Relaxed structures: Fm-3m NaF(100) on P63mc MgTe(10-10)

10 cells of NaF(100) on 3 of MgTe(10-10), with [001] along [1-21-3]; the film is strained by +3.5% and −5.0% in the plane and +0.6% along its normal. The learned potential PET-MAD placed the film on the substrate, for up to three pairs of terminations. DFT then relaxed up to 6 Å on each side of the interface, with the rest of the substrate held and the rest of the film rigid, and the same atoms of each slab alone.

The interface (80 F, 30 Mg, 80 Na and 30 Te atoms), relaxed in r2SCAN+rVV10:
220
Lattice="4.5544 7.4361 0 -9.1088 7.4361 0 0 0 50.4" pbc="T T F"
Te -4.556 4.424 7.109
Te -0.002 4.424 7.109
Te -4.556 11.861 7.109
Mg -4.553 6.939 7.969
Mg 0.001 6.939 7.969
Mg -4.553 14.375 7.969
Mg -2.278 3.749 8.532
Mg 2.276 3.749 8.532
Mg -2.278 11.185 8.532
Te -6.829 8.317 8.666
Te -2.275 8.317 8.666
Te 2.28 8.317 8.666
Te -2.277 4.636 11.236
Te 2.277 4.636 11.236
Te -2.277 12.072 11.236
Mg -6.833 7.42 11.328
Mg -2.279 7.42 11.328
Mg 2.276 7.42 11.328
Te 0 0.947 12.581
Mg -4.554 3.738 12.581
Mg 0 3.738 12.581
Te -4.554 8.383 12.581
Te 0 8.383 12.581
Mg -4.554 11.174 12.581
Mg 0 0.02 15.211
Te -4.554 4.665 15.211
Te 0 4.665 15.211
Mg -4.554 7.456 15.211
Mg 0 7.456 15.211
Te -4.554 12.101 15.211
Mg -2.277 3.738 16.525
Mg 2.277 3.738 16.525
Te -6.832 8.383 16.525
Te -2.277 8.383 16.525
Te 2.277 8.383 16.525
Mg -2.277 11.174 16.525
Te -2.277 4.665 19.155
Te 2.277 4.665 19.155
Mg -6.832 7.456 19.155
Mg -2.277 7.456 19.155
Mg 2.277 7.456 19.155
Te -2.277 12.101 19.155
Te 0.004 8.517 20.283
Te 0.001 0.938 20.406
Mg 0.003 3.705 20.406
Te -4.561 8.375 20.449
Mg -4.554 11.187 20.519
Mg -4.567 3.853 20.601
Mg 0.08 7.57 22.837
Te -0.009 4.763 22.974
Mg -4.702 7.362 23.048
Mg 0.082 0.181 23.074
Te -4.456 12.208 23.157
Te -4.735 4.543 23.386
Te -2.264 7.97 24.196
Mg -2.193 3.726 24.335
Mg 2.267 3.956 24.273
Te 2.278 8.393 24.265
Te -6.804 8.603 24.338
Mg -2.533 10.65 24.431
F 2.113 4.61 26.092
F -1.748 4.217 26.153
Na -0.447 6.215 26.34
F -3.002 10.501 26.325
Na 3.064 6.841 26.978
Na -4.225 8.305 26.971
Na 0.966 2.926 27.097
Na -3.48 5.369 27.149
Na -5.034 11.306 27.09
Na -2.512 2.207 27.197
Na -7.381 7.597 27.238
Na -0.995 8.95 27.172
F -5.369 6.502 27.34
F 0.901 7.689 27.33
F 0.03 10.869 27.295
Na -1.927 12.14 27.291
F -4.013 13.176 27.311
F -0.401 1.302 27.354
F -2.237 7.151 27.4
F -6.121 9.485 27.452
F 0.753 3.151 29.427
Na -0.378 1.233 29.54
F -2.441 2.354 29.504
F -3.316 5.288 29.542
F 3.019 6.795 29.505
Na 0.953 7.878 29.524
F -1.109 9.073 29.533
Na 0.07 10.897 29.546
F -5.138 11.317 29.522
F -1.987 12.027 29.543
Na -4.032 13.193 29.547
Na -1.304 4.207 29.624
Na 1.886 4.978 29.642
F -0.143 6 29.647
Na -5.354 6.485 29.561
Na -2.172 7.158 29.571
F -7.422 7.592 29.591
F -4.193 8.341 29.572
Na -6.242 9.423 29.603
Na -3.109 10.18 29.673
F -0.382 1.251 31.838
Na -2.442 2.347 31.846
Na 3.035 6.828 31.846
F 0.986 7.929 31.848
Na 0.76 3.099 31.85
F -1.289 4.196 31.874
F 1.909 4.951 31.876
Na -3.341 5.329 31.856
Na -0.158 6.071 31.889
F -5.379 6.454 31.858
F -2.199 7.187 31.872
Na -7.431 7.57 31.863
Na -4.235 8.305 31.871
Na -1.057 9.043 31.855
F -6.296 9.44 31.865
F -3.11 10.179 31.89
F 0.072 10.907 31.85
Na -5.152 11.295 31.87
Na -1.968 12.041 31.861
F -4.023 13.151 31.855
Na -0.377 1.244 34.159
F -2.427 2.359 34.159
F 0.761 3.103 34.159
Na -1.288 4.218 34.159
Na 1.9 4.962 34.159
F -3.338 5.334 34.159
F -0.15 6.077 34.159
Na -5.387 6.449 34.159
F 3.038 6.821 34.159
Na -2.199 7.193 34.159
F -7.437 7.564 34.159
Na 0.989 7.936 34.159
F -4.249 8.308 34.159
F -1.061 9.052 34.159
Na -6.298 9.424 34.159
Na -3.11 10.167 34.159
Na 0.078 10.911 34.159
F -5.159 11.283 34.159
F -1.972 12.026 34.159
Na -4.021 13.142 34.159
F -0.377 1.244 36.445
Na -2.427 2.359 36.445
Na 0.761 3.103 36.445
F -1.288 4.218 36.445
F 1.9 4.962 36.445
Na -3.338 5.334 36.445
Na -0.15 6.077 36.445
F -5.387 6.449 36.445
Na 3.038 6.821 36.445
F -2.199 7.193 36.445
Na -7.437 7.564 36.445
F 0.989 7.936 36.445
Na -4.249 8.308 36.445
Na -1.061 9.052 36.445
F -6.298 9.424 36.445
F -3.11 10.167 36.445
F 0.078 10.911 36.445
Na -5.159 11.283 36.445
Na -1.972 12.026 36.445
F -4.021 13.142 36.445
Na -0.377 1.244 38.73
F -2.427 2.359 38.73
F 0.761 3.103 38.73
Na -1.288 4.218 38.73
Na 1.9 4.962 38.73
F -3.338 5.334 38.73
F -0.15 6.077 38.73
Na -5.387 6.449 38.73
F 3.038 6.821 38.73
Na -2.199 7.193 38.73
F -7.437 7.564 38.73
Na 0.989 7.936 38.73
F -4.249 8.308 38.73
F -1.061 9.052 38.73
Na -6.298 9.424 38.73
Na -3.11 10.167 38.73
Na 0.078 10.911 38.73
F -5.159 11.283 38.73
F -1.972 12.026 38.73
Na -4.021 13.142 38.73
F -0.373 1.249 41.025
Na -2.421 2.362 41.031
Na 0.767 3.105 41.031
F -1.283 4.224 41.025
F 1.905 4.967 41.025
Na -3.332 5.336 41.031
Na -0.144 6.08 41.031
F -5.382 6.455 41.025
Na 3.044 6.823 41.031
F -2.194 7.198 41.025
Na -7.431 7.567 41.031
F 0.994 7.942 41.025
Na -4.243 8.31 41.031
Na -1.054 9.054 41.031
F -6.293 9.429 41.025
F -3.105 10.173 41.025
F 0.083 10.916 41.025
Na -5.153 11.285 41.031
Na -1.965 12.029 41.031
F -4.016 13.147 41.025
Na -0.377 1.242 43.31
F -2.425 2.359 43.348
F 0.763 3.102 43.348
Na -1.288 4.217 43.31
Na 1.9 4.96 43.31
F -3.336 5.333 43.348
F -0.148 6.077 43.348
Na -5.387 6.448 43.31
F 3.04 6.82 43.348
Na -2.199 7.191 43.31
F -7.435 7.564 43.348
Na 0.989 7.935 43.31
F -4.247 8.308 43.348
F -1.059 9.051 43.348
Na -6.298 9.422 43.31
Na -3.11 10.166 43.31
Na 0.079 10.909 43.31
F -5.158 11.282 43.348
F -1.97 12.026 43.348
Na -4.021 13.14 43.31

The strained slab of Fm-3m NaF(100) alone (80 F and 80 Na atoms), relaxed in r2SCAN+rVV10:
160
Lattice="4.5544 7.4361 0 -9.1088 7.4361 0 0 0 30.24" pbc="T T F"
F -0.39 1.239 7.086
Na -2.44 2.356 7.102
Na 0.751 3.097 7.102
F -1.299 4.214 7.087
F 1.889 4.956 7.085
Na -3.351 5.33 7.104
Na -0.159 6.071 7.101
F -5.4 6.444 7.088
Na 3.026 6.816 7.101
F -2.211 7.188 7.084
Na -7.452 7.561 7.102
F 0.977 7.931 7.085
Na -4.261 8.302 7.101
Na -1.074 9.047 7.103
F -6.31 9.418 7.084
F -3.123 10.162 7.087
F 0.066 10.906 7.086
Na -5.17 11.276 7.101
Na -1.984 12.02 7.103
F -4.034 13.137 7.085
Na -0.392 1.24 9.389
F -2.44 2.355 9.393
F 0.749 3.098 9.393
Na -1.301 4.213 9.389
Na 1.885 4.957 9.388
F -3.35 5.33 9.394
F -0.162 6.073 9.392
Na -5.401 6.444 9.389
F 3.025 6.817 9.392
Na -2.211 7.187 9.388
F -7.45 7.561 9.393
Na 0.976 7.932 9.387
F -4.261 8.303 9.393
F -1.073 9.047 9.393
Na -6.309 9.418 9.389
Na -3.122 10.162 9.392
Na 0.065 10.906 9.39
F -5.172 11.278 9.393
F -1.985 12.021 9.394
Na -4.036 13.138 9.387
F -0.391 1.24 11.69
Na -2.44 2.356 11.69
Na 0.749 3.098 11.69
F -1.301 4.215 11.689
F 1.886 4.958 11.689
Na -3.352 5.331 11.69
Na -0.163 6.074 11.689
F -5.4 6.446 11.69
Na 3.024 6.817 11.689
F -2.212 7.189 11.689
Na -7.45 7.561 11.69
F 0.976 7.933 11.689
Na -4.261 8.304 11.689
Na -1.073 9.048 11.69
F -6.31 9.42 11.69
F -3.123 10.163 11.69
F 0.065 10.907 11.69
Na -5.173 11.279 11.689
Na -1.986 12.023 11.69
F -4.034 13.138 11.689
Na -0.39 1.241 13.986
F -2.44 2.356 13.986
F 0.748 3.1 13.986
Na -1.301 4.215 13.986
Na 1.887 4.959 13.986
F -3.351 5.331 13.986
F -0.163 6.074 13.986
Na -5.4 6.446 13.986
F 3.025 6.818 13.986
Na -2.212 7.19 13.986
F -7.45 7.562 13.986
Na 0.976 7.934 13.986
F -4.262 8.305 13.986
F -1.073 9.049 13.986
Na -6.311 9.421 13.986
Na -3.123 10.164 13.986
Na 0.065 10.908 13.986
F -5.172 11.28 13.986
F -1.984 12.023 13.986
Na -4.034 13.139 13.986
F -0.39 1.241 16.272
Na -2.44 2.356 16.272
Na 0.748 3.1 16.272
F -1.301 4.215 16.272
F 1.887 4.959 16.272
Na -3.351 5.331 16.272
Na -0.163 6.074 16.272
F -5.4 6.446 16.272
Na 3.025 6.818 16.272
F -2.212 7.19 16.272
Na -7.45 7.562 16.272
F 0.976 7.934 16.272
Na -4.262 8.305 16.272
Na -1.073 9.049 16.272
F -6.311 9.421 16.272
F -3.123 10.164 16.272
F 0.065 10.908 16.272
Na -5.172 11.28 16.272
Na -1.984 12.023 16.272
F -4.034 13.139 16.272
Na -0.39 1.241 18.557
F -2.44 2.356 18.557
F 0.748 3.1 18.557
Na -1.301 4.215 18.557
Na 1.887 4.959 18.557
F -3.351 5.331 18.557
F -0.163 6.074 18.557
Na -5.4 6.446 18.557
F 3.025 6.818 18.557
Na -2.212 7.19 18.557
F -7.45 7.562 18.557
Na 0.976 7.934 18.557
F -4.262 8.305 18.557
F -1.073 9.049 18.557
Na -6.311 9.421 18.557
Na -3.123 10.164 18.557
Na 0.065 10.908 18.557
F -5.172 11.28 18.557
F -1.984 12.023 18.557
Na -4.034 13.139 18.557
F -0.386 1.246 20.852
Na -2.434 2.359 20.858
Na 0.754 3.102 20.858
F -1.296 4.221 20.852
F 1.892 4.964 20.852
Na -3.345 5.333 20.858
Na -0.156 6.077 20.858
F -5.395 6.452 20.852
Na 3.031 6.82 20.858
F -2.207 7.195 20.852
Na -7.443 7.564 20.858
F 0.981 7.939 20.852
Na -4.255 8.308 20.858
Na -1.067 9.051 20.858
F -6.306 9.426 20.852
F -3.118 10.17 20.852
F 0.07 10.914 20.852
Na -5.166 11.282 20.858
Na -1.978 12.026 20.858
F -4.029 13.144 20.852
Na -0.39 1.24 23.137
Na -1.301 4.214 23.137
Na 1.887 4.957 23.137
Na -5.4 6.445 23.137
Na -2.212 7.188 23.137
Na 0.976 7.932 23.137
Na -6.31 9.419 23.137
Na -3.122 10.163 23.137
Na 0.066 10.906 23.137
Na -4.033 13.137 23.137
F -2.438 2.356 23.175
F 0.75 3.1 23.175
F -3.349 5.33 23.175
F -0.161 6.074 23.175
F 3.027 6.818 23.175
F -7.448 7.561 23.175
F -4.26 8.305 23.175
F -1.072 9.049 23.175
F -5.171 11.279 23.175
F -1.983 12.023 23.175
